Relaxed surfaces of CdTe (Pm-3n)

Miller indices refer to the conventional cell with roughly a = 8.0 Å. A slab's termination, or an adsorbate's site, needn't be the most stable one. Unless it was free, the lattice is the bulk crystal's, which may come from another functional.

A (111) slab (18 Cd and 18 Te atoms), relaxed in r2SCAN+rVV10:
36
Lattice="11.3717 0 0 5.6858 9.8482 0 0 0 25.9862" pbc="T T F"
Te 4.121 0.839 7.045
Te 8.584 3.149 7.045
Te 4.352 5.859 7.045
Cd 6.786 1.252 7.782
Cd 3.378 3.345 7.782
Cd 6.894 5.25 7.782
Cd 9.927 3.929 9.409
Cd 14.377 6.633 9.409
Cd 9.81 9.135 9.409
Te 12.806 4.221 9.603
Te 8.624 6.496 9.603
Te 12.685 8.98 9.603
Te 2.799 0.041 11.794
Te 9.937 2.403 11.794
Te 4.322 7.404 11.794
Cd 12.772 2.529 11.884
Cd 7.176 7.371 11.884
Cd 14.168 9.796 11.884
Cd 4.286 0.754 14.102
Cd 8.576 3.335 14.102
Cd 4.196 5.759 14.102
Te 7.121 0.88 14.193
Te 2.887 3.241 14.193
Te 7.049 5.727 14.193
Te 10.058 4.151 16.384
Te 14.119 6.635 16.384
Te 9.938 8.91 16.384
Cd 12.933 3.996 16.577
Cd 8.366 6.498 16.577
Cd 12.816 9.202 16.577
Cd 10.272 2.03 18.204
Cd 15.849 7.881 18.204
Cd 7.994 9.785 18.204
Te 8.473 0.134 18.941
Te 1.565 2.443 18.941
Te 7.019 7.271 18.941

A (211) slab (24 Cd and 24 Te atoms), relaxed in r2SCAN+rVV10:
48
Lattice="11.3717 0 0 0 13.9274 0 0 0 25.8695" pbc="T T F"
Te 9.768 3.501 7.069
Te 1.604 10.465 7.069
Te 2.918 5.781 7.767
Te 8.454 12.744 7.767
Cd 1.019 3.852 7.884
Cd 10.353 10.815 7.884
Cd 8.906 5.555 8.595
Cd 2.465 12.519 8.595
Cd 9.8 1.149 8.745
Cd 1.572 8.113 8.745
Te 1.293 1.168 8.924
Te 10.079 8.132 8.924
Cd 4.106 5.71 10.313
Cd 7.265 12.674 10.313
Te 7.031 5.863 10.603
Te 4.341 12.826 10.603
Cd 2.774 1.148 11.346
Te 8.467 1.167 11.27
Te 2.905 8.13 11.27
Cd 8.598 8.112 11.346
Te 4.248 3.474 12.035
Te 7.124 10.438 12.035
Cd 7.092 3.49 12.187
Cd 4.279 10.454 12.187
Cd 9.965 1.153 13.682
Cd 1.406 8.116 13.682
Te 1.438 1.168 13.835
Te 9.934 8.132 13.835
Cd 2.912 3.494 14.524
Cd 8.46 10.458 14.524
Te 8.59 3.476 14.6
Te 2.781 10.44 14.6
Te 1.345 5.744 15.267
Te 10.027 12.707 15.267
Cd 9.792 5.896 15.556
Cd 1.58 12.86 15.556
Te 4.393 3.475 16.945
Te 6.978 10.438 16.945
Cd 7.258 3.493 17.125
Cd 4.114 10.457 17.125
Cd 3.221 6.051 17.274
Cd 8.151 13.015 17.274
Cd 4.667 0.791 17.985
Cd 6.705 7.754 17.985
Te 8.604 5.826 18.102
Te 2.768 12.789 18.102
Te 7.29 1.142 18.8
Te 4.082 8.105 18.8

A (221) slab (24 Cd and 24 Te atoms), relaxed in r2SCAN+rVV10 with the first 16 atoms held:
48
Lattice="11.3717 0 0 5.6858 17.0575 0 0 0 25.1013" pbc="T T F"
Cd 9.95 6.16 11.21
Te 12.793 6.16 11.21
Cd 7.107 14.688 11.21
Te 15.636 14.688 11.21
Te 8.529 12.319 11.881
Cd 14.215 12.319 11.881
Cd 4.264 1.421 12.551
Te 7.107 1.421 12.551
Te 4.264 9.95 12.551
Cd 7.107 9.95 12.551
Te 8.529 16.11 13.221
Cd 14.215 16.11 13.221
Te 9.95 5.212 13.891
Cd 12.793 5.212 13.891
Cd 9.95 13.741 13.891
Te 12.793 13.741 13.891
Te 1.317 3.445 7.08
Te 8.433 0.761 7.715
Cd 10.137 2.952 7.821
Te 4.186 7.278 8.276
Cd 2.282 1.217 8.443
Te 7.295 15.638 8.491
Cd 15.995 16.225 8.868
Cd 2.821 4.902 9.067
Cd 6.684 6.826 9.15
Te 8.421 4.634 9.355
Te 12.886 11.013 9.674
Cd 7.115 2.113 9.826
Te 4.262 2.534 9.918
Cd 14.167 8.572 10.445
Te 8.527 8.516 10.533
Cd 10.341 10.718 10.464
Cd 1.031 0.654 14.637
Te 2.844 2.855 14.569
Cd 8.576 2.8 14.656
Te 7.11 8.837 15.183
Cd 4.257 9.259 15.275
Te 9.857 0.359 15.428
Te 2.95 6.738 15.746
Cd 4.688 4.546 15.952
Cd 8.55 6.47 16.034
Cd 12.434 12.204 16.233
Te 9.762 12.791 16.61
Cd 9.09 10.155 16.659
Te 7.186 4.094 16.826
Cd 12.606 8.42 17.28
Te 14.311 10.61 17.386
Te 10.055 7.927 18.022

A (110) slab (12 Cd and 12 Te atoms), relaxed in r2SCAN+rVV10:
24
Lattice="8.041 0 0 0 11.3717 0 0 0 22.9088" pbc="T T F"
Te 0 7.094 6.889
Te 4.02 9.964 6.889
Cd 4.02 1.065 7.939
Cd 0 4.621 7.939
Cd 2.01 8.529 8.361
Cd 6.031 8.529 8.361
Te 2.01 2.843 8.862
Te 6.031 2.843 8.862
Te 4.02 7.075 9.828
Te 0 9.983 9.828
Cd 0 1.417 10.27
Cd 4.02 4.269 10.27
Cd 4.02 7.103 12.639
Cd 0 9.955 12.639
Te 0 1.389 13.081
Te 4.02 4.297 13.081
Te 2.01 8.529 14.047
Te 6.031 8.529 14.047
Cd 2.01 2.843 14.548
Cd 6.031 2.843 14.548
Cd 0 6.751 14.97
Cd 4.02 10.307 14.97
Te 4.02 1.408 16.02
Te 0 4.278 16.02

A (100) slab (12 Cd and 12 Te atoms), relaxed in r2SCAN+rVV10:
24
Lattice="8.041 0 0 0 8.041 0 0 0 30.462" pbc="T T F"
Te 7.763 1.905 7.356
Cd 1.973 1.01 8.363
Te 4.382 0.166 9.114
Cd 7.606 3.387 9.575
Cd 3.802 6.183 11.007
Te 1.975 3.981 11.055
Cd 4.114 2.032 11.303
Te 5.91 4.24 11.589
Te 3.866 7.999 13.225
Cd 0.223 4.206 13.269
Te 7.935 1.992 15.054
Cd 6.021 7.892 15.062
Cd 2.02 0.149 15.4
Te 0.106 6.049 15.408
Te 4.175 0.042 17.237
Cd 7.818 3.835 17.193
Te 2.131 3.801 18.873
Cd 3.927 6.009 19.159
Te 6.066 4.06 19.407
Cd 4.239 1.858 19.455
Cd 0.435 4.654 20.887
Te 3.659 7.875 21.348
Cd 6.068 7.031 22.099
Te 0.278 6.136 23.106

A (111) slab (30 Cd and 30 Te atoms), relaxed in r2SCAN+rVV10 with the first 24 atoms held:
60
Lattice="11.3717 0 0 5.6858 9.8482 0 0 0 35.2711" pbc="T T F"
Cd 4.264 0.821 14.154
Te 7.107 0.821 14.154
Te 2.843 3.283 14.154
Cd 8.529 3.283 14.154
Cd 4.264 5.745 14.154
Te 7.107 5.745 14.154
Te 9.95 4.103 16.475
Cd 12.793 4.103 16.475
Cd 8.529 6.565 16.475
Te 14.215 6.565 16.475
Te 9.95 9.027 16.475
Cd 12.793 9.027 16.475
Cd 2.843 0 18.796
Te 8.529 0 18.796
Te 1.421 2.462 18.796
Cd 9.95 2.462 18.796
Cd 4.264 7.386 18.796
Te 7.107 7.386 18.796
Te 4.264 0.821 21.117
Cd 7.107 0.821 21.117
Cd 2.843 3.283 21.117
Te 8.529 3.283 21.117
Te 4.264 5.745 21.117
Cd 7.107 5.745 21.117
Te 4.112 0.838 7.045
Te 8.59 3.142 7.045
Te 4.356 5.868 7.045
Cd 6.782 1.247 7.758
Cd 3.375 3.351 7.758
Cd 6.9 5.25 7.758
Cd 9.905 3.929 9.426
Cd 14.388 6.614 9.426
Cd 9.822 9.154 9.426
Te 12.789 4.215 9.565
Te 8.627 6.513 9.565
Te 12.699 8.968 9.565
Te 2.816 0.026 11.825
Te 9.941 2.425 11.825
Cd 12.784 2.503 11.824
Te 4.301 7.397 11.825
Cd 7.147 7.374 11.824
Cd 14.184 9.82 11.824
Cd 9.96 4.063 23.447
Te 12.802 4.14 23.446
Te 8.556 6.539 23.446
Cd 14.245 6.594 23.447
Cd 9.91 9.039 23.447
Te 12.757 9.017 23.446
Te 2.745 0.052 25.706
Te 9.954 2.351 25.706
Te 4.359 7.445 25.706
Cd 12.838 2.636 25.845
Cd 7.236 7.26 25.845
Cd 14.041 9.8 25.845
Cd 4.471 1.316 27.513
Cd 7.997 3.214 27.513
Cd 4.59 5.318 27.513
Te 7.016 0.697 28.226
Te 2.782 3.423 28.226
Te 7.26 5.727 28.226
